Relaxed structures from a DFT study of interstitial H near the interface of pseudomorphic Al0.25Ga0.75N on GaN(0001)

They can include metastable forms and reference structures, such as a clean host or a free molecule. Learned potentials proposed many of the starting structures, and made any amorphous part.

A periodic cell (Al40Ga280HN320, charge +1), relaxed in HSE06:
641
Lattice="12.7344 11.0283 0 -12.7344 11.0283 0 0 0 25.7721" pbc="T T T"
N -0.032 7.363 0.642
N 6.397 7.363 0.642
N -0.003 1.832 0.708
N -4.777 4.596 0.71
N -1.591 4.594 0.709
N 1.583 4.562 0.685
N 4.782 4.562 0.685
N -6.371 7.352 0.666
N -3.192 7.356 0.708
N -11.141 10.106 0.71
N -7.962 10.106 0.71
N -4.776 10.106 0.709
N -1.599 10.111 0.708
N 1.569 10.129 0.686
N 4.796 10.129 0.686
N 7.964 10.111 0.708
N 11.141 10.106 0.709
N -9.552 12.861 0.664
N -6.366 12.86 0.708
N -3.186 12.867 0.665
N -0.006 12.875 0.708
N 3.183 12.867 0.665
N 6.371 12.875 0.708
N 9.551 12.867 0.665
N -4.778 15.622 0.709
N -1.592 15.624 0.71
N 1.589 15.623 0.71
N 4.776 15.623 0.71
N -3.177 18.384 0.708
N 0.001 18.381 0.666
N 3.183 18.382 0.71
N 3.183 7.354 0.801
Ga 1.5 6.386 1.241
Ga 4.865 6.386 1.241
Ga -3.188 3.67 1.333
Ga -0.013 3.658 1.345
Ga 3.183 3.658 1.326
Ga -4.787 6.437 1.333
Ga -1.61 6.433 1.332
Ga -9.552 9.188 1.347
Ga -6.37 9.184 1.333
Ga -3.189 9.191 1.346
Ga -0.012 9.191 1.327
Ga 6.377 9.191 1.327
Ga 9.554 9.191 1.346
Ga 3.183 9.29 1.257
Ga -11.14 11.944 1.333
Ga -7.964 11.944 1.333
Ga -4.769 11.945 1.333
Ga 11.134 11.945 1.333
Ga -1.6 11.953 1.333
Ga 1.587 11.97 1.332
Ga 4.778 11.97 1.332
Ga 7.965 11.953 1.333
Ga -6.356 14.687 1.345
Ga -3.182 14.698 1.333
Ga -0.002 14.71 1.346
Ga 3.183 14.704 1.333
Ga 6.367 14.71 1.346
Ga -4.759 17.461 1.332
Ga -1.582 17.465 1.333
Ga 1.587 17.465 1.334
Ga 4.778 17.465 1.334
Ga 0 20.212 1.333
N 1.552 6.412 3.232
N 4.813 6.412 3.232
Ga 3.183 7.346 3.187
N 3.182 9.227 3.243
N -3.184 3.674 3.291
N 0.001 3.676 3.299
N 3.183 3.679 3.286
N -4.778 6.434 3.291
N -1.589 6.435 3.291
N -9.552 9.191 3.3
N -6.368 9.188 3.292
N -3.183 9.19 3.299
N 0.003 9.186 3.287
N 6.362 9.186 3.287
N 9.548 9.19 3.299
N -11.142 11.95 3.291
N -7.962 11.95 3.291
N -4.774 11.948 3.291
N -1.594 11.948 3.291
N 1.593 11.945 3.291
N 4.772 11.945 3.291
N 7.959 11.948 3.291
N 11.139 11.948 3.291
N -6.37 14.705 3.299
N -3.185 14.702 3.291
N -0.001 14.704 3.299
N 3.183 14.701 3.291
N 6.366 14.704 3.299
N -4.78 17.463 3.291
N -1.591 17.463 3.291
N 1.589 17.462 3.292
N 4.776 17.462 3.292
N -0.001 20.217 3.292
Ga -0.002 1.833 3.93
Ga -4.776 4.596 3.93
Ga -1.596 4.594 3.93
Ga 1.593 4.585 3.93
Ga 4.772 4.585 3.93
Ga -6.37 7.352 3.933
Ga -3.188 7.352 3.93
Ga -0.009 7.358 3.934
Ga 6.374 7.358 3.934
Ga -11.144 10.109 3.929
Ga -7.959 10.109 3.929
Ga -4.778 10.109 3.93
Ga -1.595 10.112 3.93
Ga 1.581 10.112 3.932
Ga 4.784 10.112 3.932
Ga 7.96 10.112 3.93
Ga 11.143 10.109 3.93
Ga -9.552 12.862 3.932
Ga -6.367 12.861 3.93
Ga -3.185 12.866 3.933
Ga -0.003 12.868 3.93
Ga 3.183 12.869 3.933
Ga 6.368 12.868 3.93
Ga 9.55 12.866 3.933
Ga -4.774 15.623 3.93
Ga -1.593 15.625 3.93
Ga 1.592 15.625 3.93
Ga 4.773 15.625 3.93
Ga -3.181 18.38 3.93
Ga 0 18.381 3.933
Ga 3.183 18.38 3.93
H 3.182 7.374 5.138
N -0.001 1.837 5.885
N -4.775 4.596 5.886
N -1.592 4.596 5.886
N 1.591 4.602 5.886
N 4.774 4.602 5.886
N 0.004 7.35 5.887
N 6.361 7.35 5.887
N -6.368 7.353 5.887
N -3.185 7.353 5.886
N -11.144 10.111 5.886
N -7.96 10.111 5.886
N -4.776 10.11 5.886
N -1.588 10.107 5.886
N 1.596 10.107 5.887
N 4.769 10.107 5.887
N 7.953 10.107 5.886
N 11.14 10.109 5.886
N -9.552 12.872 5.887
N -6.369 12.866 5.885
N -3.184 12.866 5.887
N -0.002 12.866 5.885
N 3.183 12.865 5.888
N 6.367 12.866 5.885
N 9.549 12.866 5.887
N -4.777 15.624 5.886
N -1.594 15.624 5.886
N 1.591 15.623 5.886
N 4.774 15.623 5.886
N -3.185 18.381 5.886
N -0.001 18.381 5.887
N 3.183 18.381 5.886
N 3.183 7.356 6.143
Ga -3.186 3.676 6.525
Ga -0.006 3.67 6.527
Ga 3.183 3.676 6.532
Ga -4.778 6.434 6.524
Ga -1.602 6.432 6.527
Ga -9.552 9.19 6.523
Ga -6.369 9.191 6.524
Ga -3.185 9.191 6.525
Ga -0.001 9.191 6.533
Ga 6.366 9.191 6.533
Ga 9.55 9.191 6.525
Ga -11.143 11.946 6.525
Ga -7.96 11.946 6.525
Ga -4.776 11.946 6.525
Ga -1.593 11.947 6.525
Ga 7.958 11.947 6.525
Ga 11.141 11.946 6.525
Ga 1.587 11.956 6.527
Ga 4.778 11.956 6.527
Ga -6.363 14.698 6.527
Ga -3.183 14.704 6.525
Ga -0.001 14.707 6.524
Ga 3.183 14.707 6.525
Ga 6.366 14.707 6.524
Ga -4.768 17.46 6.527
Ga -1.591 17.462 6.524
Ga 1.592 17.462 6.524
Ga 4.773 17.462 6.524
Ga -0.001 20.219 6.524
Ga 1.537 6.402 6.591
Ga 4.828 6.402 6.591
Ga 3.183 9.257 6.596
N -3.184 3.677 8.479
N 0 3.676 8.483
N 3.183 3.68 8.485
N -4.776 6.434 8.478
N -1.593 6.434 8.48
N 1.581 6.428 8.521
N 4.784 6.428 8.521
N -9.552 9.191 8.48
N -6.368 9.191 8.478
N -3.184 9.191 8.481
N 0.001 9.19 8.485
N 3.183 9.204 8.527
N 6.364 9.19 8.485
N 9.549 9.19 8.481
N -11.144 11.948 8.479
N -7.96 11.948 8.479
N -4.776 11.947 8.479
N -1.592 11.947 8.479
N 1.589 11.947 8.481
N 4.776 11.947 8.481
N 7.957 11.947 8.479
N 11.141 11.947 8.479
N -6.369 14.704 8.483
N -3.186 14.705 8.479
N -0.002 14.705 8.481
N 3.182 14.704 8.479
N 6.367 14.705 8.481
N -4.777 17.463 8.48
N -1.593 17.462 8.478
N 1.591 17.461 8.478
N 4.774 17.461 8.478
N -0.001 20.219 8.478
Ga -0.002 1.835 9.12
Ga -4.775 4.597 9.118
Ga -1.595 4.596 9.121
Ga 1.589 4.585 9.141
Ga 4.776 4.585 9.141
Ga -6.369 7.353 9.115
Ga -3.187 7.351 9.12
Ga -0.012 7.356 9.139
Ga 3.183 7.351 9.144
Ga 6.377 7.356 9.139
Ga -11.145 10.11 9.117
Ga -7.959 10.11 9.117
Ga -4.778 10.11 9.118
Ga -1.594 10.112 9.121
Ga 1.581 10.119 9.143
Ga 4.784 10.119 9.143
Ga 7.959 10.112 9.121
Ga 11.143 10.11 9.118
Ga -9.552 12.864 9.118
Ga -6.367 12.863 9.12
Ga -3.185 12.867 9.116
Ga -0.003 12.868 9.12
Ga 3.183 12.868 9.119
Ga 6.368 12.868 9.12
Ga 9.55 12.867 9.116
Ga -4.775 15.624 9.121
Ga -1.594 15.625 9.118
Ga 1.592 15.625 9.118
Ga 4.773 15.625 9.118
Ga -3.182 18.38 9.12
Ga 0 18.381 9.115
Ga 3.183 18.38 9.117
N -0.001 1.836 11.075
N -4.774 4.597 11.073
N -1.595 4.597 11.076
N 1.593 4.593 11.089
N 4.772 4.593 11.089
N -3.185 7.35 11.075
N 3.183 7.35 11.091
N -6.368 7.352 11.067
N -0.004 7.354 11.085
N 6.369 7.354 11.084
N -11.146 10.111 11.073
N -7.958 10.111 11.073
N -4.779 10.111 11.073
N -1.591 10.111 11.076
N 1.585 10.113 11.091
N 4.78 10.113 11.091
N 7.956 10.111 11.076
N 11.144 10.111 11.073
N -9.552 12.866 11.071
N -6.368 12.864 11.075
N -3.185 12.867 11.069
N -0.001 12.864 11.075
N 3.183 12.866 11.071
N 6.366 12.864 11.075
N 9.55 12.867 11.069
N -4.775 15.625 11.076
N -1.596 15.625 11.073
N 1.593 15.625 11.073
N 4.772 15.625 11.073
N -3.185 18.378 11.075
N -0.001 18.381 11.067
N 3.182 18.378 11.072
Ga -3.185 3.674 11.714
Ga -0.004 3.674 11.71
Ga 3.183 3.67 11.726
Ga -4.78 6.435 11.713
Ga -1.595 6.433 11.721
Ga 1.587 6.433 11.726
Ga 4.778 6.433 11.726
Ga -9.552 9.19 11.701
Ga -6.369 9.188 11.712
Ga -3.186 9.191 11.704
Ga -0.005 9.191 11.727
Ga 3.183 9.193 11.714
Ga 6.37 9.191 11.727
Ga 9.551 9.191 11.704
Ga -11.142 11.948 11.715
Ga -7.962 11.948 11.715
Ga -4.774 11.948 11.714
Ga -1.595 11.95 11.715
Ga 7.96 11.95 11.715
Ga 11.139 11.948 11.714
Ga 1.592 11.953 11.721
Ga 4.773 11.953 11.721
Ga -6.365 14.702 11.71
Ga -3.184 14.702 11.714
Ga -0.001 14.706 11.702
Ga 3.183 14.704 11.714
Ga 6.366 14.706 11.702
Ga -4.775 17.462 11.721
Ga -1.59 17.463 11.713
Ga 1.589 17.463 11.712
Ga 4.776 17.463 11.712
Ga -0.001 20.216 11.712
N -9.552 9.191 13.648
N -0.001 14.705 13.649
N 6.366 14.705 13.649
N -3.185 3.642 13.674
N 3.183 3.641 13.682
N -0.002 3.676 13.655
N -4.807 6.451 13.673
N -1.564 6.45 13.679
N 1.56 6.451 13.682
N 4.805 6.45 13.682
N -6.368 9.156 13.672
N -3.185 9.191 13.651
N -0.002 9.156 13.683
N 3.183 9.191 13.659
N 6.367 9.156 13.683
N 9.55 9.191 13.651
N -11.114 11.965 13.674
N -7.99 11.965 13.674
N -4.746 11.965 13.673
N -1.623 11.965 13.674
N 1.621 11.966 13.679
N 4.744 11.966 13.679
N 7.988 11.965 13.674
N 11.111 11.965 13.673
N -6.367 14.704 13.655
N -3.185 14.67 13.674
N 3.183 14.67 13.673
N -4.806 17.478 13.679
N -1.563 17.479 13.673
N 1.561 17.479 13.672
N 4.804 17.479 13.672
N -0.001 20.184 13.672
Ga -0.001 1.839 14.292
Ga -4.778 4.595 14.29
Ga -1.593 4.594 14.294
Ga 1.588 4.593 14.297
Ga 4.777 4.593 14.297
Al -6.369 7.353 14.275
Ga -3.186 7.354 14.292
Al -0.002 7.352 14.283
Ga 3.183 7.354 14.298
Al 6.367 7.352 14.283
Ga -11.142 10.108 14.289
Ga -7.962 10.108 14.289
Ga -4.776 10.108 14.29
Ga -1.596 10.11 14.294
Ga 1.592 10.11 14.297
Ga 4.773 10.11 14.297
Ga 7.961 10.11 14.294
Ga 11.141 10.108 14.29
Al -9.552 12.865 14.28
Ga -6.368 12.867 14.292
Al -3.185 12.867 14.276
Ga -0.002 12.87 14.292
Al 3.183 12.869 14.28
Ga 6.367 12.87 14.292
Al 9.55 12.867 14.276
Ga -4.777 15.622 14.294
Ga -1.591 15.623 14.29
Ga 1.589 15.624 14.289
Ga 4.776 15.624 14.289
Ga -3.183 18.383 14.292
Al -0.001 18.381 14.275
Ga 3.183 18.383 14.289
N -0.001 1.873 16.248
N -4.807 4.578 16.246
N -1.563 4.578 16.25
N -6.369 7.352 16.17
N -3.185 7.387 16.248
N -0.001 7.352 16.177
N 6.366 7.352 16.177
N -11.113 10.091 16.245
N -7.99 10.091 16.245
N -4.747 10.092 16.246
N -1.624 10.092 16.25
N 7.989 10.092 16.25
N 11.112 10.092 16.246
N -9.552 12.866 16.174
N -6.368 12.901 16.248
N -3.185 12.867 16.171
N -0.001 12.902 16.248
N 3.183 12.867 16.174
N 6.366 12.902 16.248
N 9.55 12.867 16.171
N -4.806 15.606 16.25
N -1.562 15.606 16.246
N 1.56 15.607 16.245
N 4.805 15.607 16.245
N -3.184 18.416 16.248
N -0.001 18.381 16.17
N 3.183 18.416 16.244
N 1.56 4.578 16.252
N 4.805 4.578 16.252
N 3.183 7.387 16.254
N 1.621 10.092 16.253
N 4.744 10.092 16.253
Ga -3.186 3.668 16.849
Al -0.002 3.675 16.847
Ga -4.785 6.438 16.848
Al -9.552 9.19 16.844
Ga -6.369 9.182 16.848
Al -3.186 9.191 16.845
Al 9.551 9.191 16.845
Ga -11.137 11.95 16.849
Ga -7.967 11.95 16.849
Ga -4.769 11.951 16.849
Ga -1.601 11.953 16.849
Ga 7.966 11.953 16.849
Ga 11.134 11.951 16.849
Al -6.368 14.704 16.847
Ga -3.184 14.696 16.849
Al -0.001 14.706 16.845
Ga 3.183 14.698 16.849
Al 6.366 14.706 16.845
Ga -1.585 17.466 16.848
Ga 1.584 17.466 16.848
Ga 4.781 17.466 16.848
Ga -0.001 20.21 16.848
Ga 3.183 3.667 16.852
Ga -1.587 6.437 16.851
Ga 1.583 6.437 16.854
Ga 4.782 6.437 16.854
Ga -0.002 9.183 16.853
Al 3.183 9.191 16.85
Ga 6.367 9.183 16.853
Ga 1.598 11.953 16.851
Ga 4.767 11.953 16.851
Ga -4.783 17.466 16.851
N -0.001 3.676 18.74
N -9.552 9.19 18.736
N -3.186 9.191 18.737
N 3.183 9.19 18.744
N 9.551 9.191 18.737
N -6.368 14.704 18.74
N -0.001 14.705 18.737
N 6.366 14.705 18.737
N -3.186 3.638 18.806
N 3.183 3.639 18.811
N -4.81 6.452 18.805
N -1.561 6.452 18.809
N 1.559 6.452 18.813
N 4.806 6.452 18.813
N -6.369 9.153 18.805
N -0.001 9.153 18.812
N 6.366 9.153 18.812
N -11.112 11.965 18.806
N -7.992 11.965 18.806
N -4.744 11.966 18.806
N -1.626 11.967 18.806
N 1.623 11.967 18.809
N 4.742 11.967 18.809
N 7.991 11.967 18.806
N 11.109 11.966 18.806
N -3.184 14.667 18.806
N 3.183 14.669 18.805
N -4.809 17.481 18.809
N -1.56 17.48 18.805
N 1.559 17.481 18.805
N 4.806 17.481 18.805
N -0.001 20.181 18.805
Ga -0.001 1.844 19.407
Ga -4.784 4.592 19.408
Ga -1.588 4.59 19.407
Ga 1.583 4.591 19.41
Ga 4.782 4.591 19.41
Al -6.369 7.352 19.407
Ga -3.187 7.36 19.407
Al -0.002 7.352 19.41
Ga 3.183 7.36 19.413
Al 6.367 7.352 19.41
Ga -11.137 10.104 19.408
Ga -7.967 10.104 19.408
Ga -4.771 10.105 19.408
Ga -1.602 10.107 19.407
Ga 1.598 10.107 19.411
Ga 4.767 10.107 19.411
Ga 7.967 10.107 19.407
Ga 11.136 10.105 19.408
Al -9.552 12.863 19.406
Ga -6.368 12.872 19.407
Al -3.185 12.867 19.407
Ga -0.002 12.876 19.407
Al 3.183 12.869 19.406
Ga 6.367 12.876 19.407
Al 9.55 12.867 19.407
Ga -4.781 15.619 19.407
Ga -1.586 15.62 19.408
Ga 1.584 15.621 19.408
Ga 4.781 15.621 19.408
Ga -3.183 18.389 19.407
Al 0 18.381 19.407
Ga 3.183 18.388 19.408
N -6.369 7.352 21.297
N 0 7.35 21.304
N 6.365 7.35 21.304
N -9.552 12.862 21.296
N -3.185 12.866 21.298
N 3.183 12.87 21.296
N 9.55 12.866 21.298
N 0 18.381 21.297
N -0.001 1.873 21.366
N -4.809 4.577 21.367
N -1.563 4.575 21.365
N 1.557 4.578 21.373
N 4.808 4.578 21.373
N -3.187 7.39 21.366
N 3.183 7.39 21.379
N -11.111 10.089 21.367
N -7.993 10.089 21.367
N -4.745 10.09 21.367
N -1.628 10.092 21.366
N 1.624 10.092 21.374
N 4.741 10.092 21.374
N 7.993 10.092 21.366
N 11.11 10.09 21.367
N -6.368 12.901 21.366
N -0.003 12.906 21.366
N 6.368 12.906 21.366
N -4.806 15.603 21.365
N -1.56 15.605 21.367
N 1.558 15.606 21.367
N 4.807 15.606 21.367
N -3.183 18.418 21.366
N 3.183 18.418 21.367
Ga -3.187 3.667 21.968
Al -0.006 3.672 21.964
Ga 3.183 3.661 21.959
Ga -4.786 6.438 21.968
Ga -1.592 6.435 21.962
Ga 1.583 6.437 21.972
Ga 4.782 6.437 21.972
Al -9.552 9.189 21.97
Ga -6.369 9.181 21.968
Al -3.187 9.19 21.968
Ga -0.006 9.185 21.96
Al 3.183 9.191 21.975
Ga 6.371 9.185 21.96
Al 9.552 9.19 21.968
Ga -11.137 11.948 21.967
Ga -7.967 11.948 21.967
Ga -4.769 11.95 21.967
Ga -1.601 11.953 21.967
Ga 1.598 11.959 21.962
Ga 4.767 11.959 21.962
Ga 7.966 11.953 21.967
Ga 11.134 11.95 21.967
Al -6.363 14.701 21.964
Ga -3.182 14.695 21.968
Al -0.001 14.707 21.969
Ga 3.183 14.7 21.968
Al 6.366 14.707 21.969
Ga -4.778 17.463 21.962
Ga -1.583 17.466 21.968
Ga 1.584 17.467 21.968
Ga 4.781 17.467 21.968
Ga 0 20.209 21.968
N -3.187 3.636 23.927
N 3.183 3.627 23.917
N -0.008 3.671 23.858
N -1.566 6.45 23.92
N -4.813 6.453 23.926
N 1.558 6.453 23.948
N 4.807 6.453 23.948
N -9.552 9.19 23.864
N -6.369 9.15 23.927
N -3.186 9.19 23.863
N -0.008 9.155 23.918
N 3.183 9.187 23.884
N 6.373 9.155 23.918
N 9.551 9.19 23.863
N -11.111 11.965 23.926
N -7.993 11.965 23.926
N -4.74 11.965 23.926
N -1.627 11.969 23.926
N 1.624 11.975 23.921
N 4.741 11.975 23.921
N 7.992 11.969 23.926
N 11.105 11.965 23.926
N -6.361 14.699 23.858
N -3.183 14.664 23.927
N -0.001 14.707 23.864
N 3.183 14.668 23.927
N 6.366 14.707 23.864
N -4.804 17.478 23.92
N -1.556 17.481 23.926
N 1.557 17.482 23.927
N 4.808 17.482 23.927
N -0.001 20.178 23.927
Ga -0.003 1.837 24.525
Ga -4.782 4.594 24.527
Ga -1.593 4.591 24.524
Ga 1.583 4.571 24.503
Ga 4.782 4.571 24.503
Al -6.37 7.352 24.537
Ga -3.191 7.357 24.524
Al -0.019 7.359 24.515
Ga 3.183 7.356 24.534
Al 6.384 7.359 24.515
Ga -11.139 10.104 24.527
Ga -7.965 10.104 24.527
Ga -4.774 10.105 24.527
Ga -1.604 10.111 24.524
Ga 1.579 10.12 24.503
Ga 4.786 10.12 24.503
Ga 7.969 10.111 24.524
Ga 11.139 10.105 24.527
Al -9.552 12.857 24.534
Ga -6.366 12.865 24.525
Al -3.185 12.867 24.536
Ga -0.004 12.877 24.525
Al 3.183 12.872 24.534
Ga 6.369 12.877 24.525
Al 9.55 12.867 24.536
Ga -4.777 15.619 24.524
Ga -1.588 15.622 24.527
Ga 1.587 15.623 24.527
Ga 4.778 15.623 24.527
Ga -3.179 18.386 24.524
Al 0.001 18.38 24.537
Ga 3.183 18.385 24.528
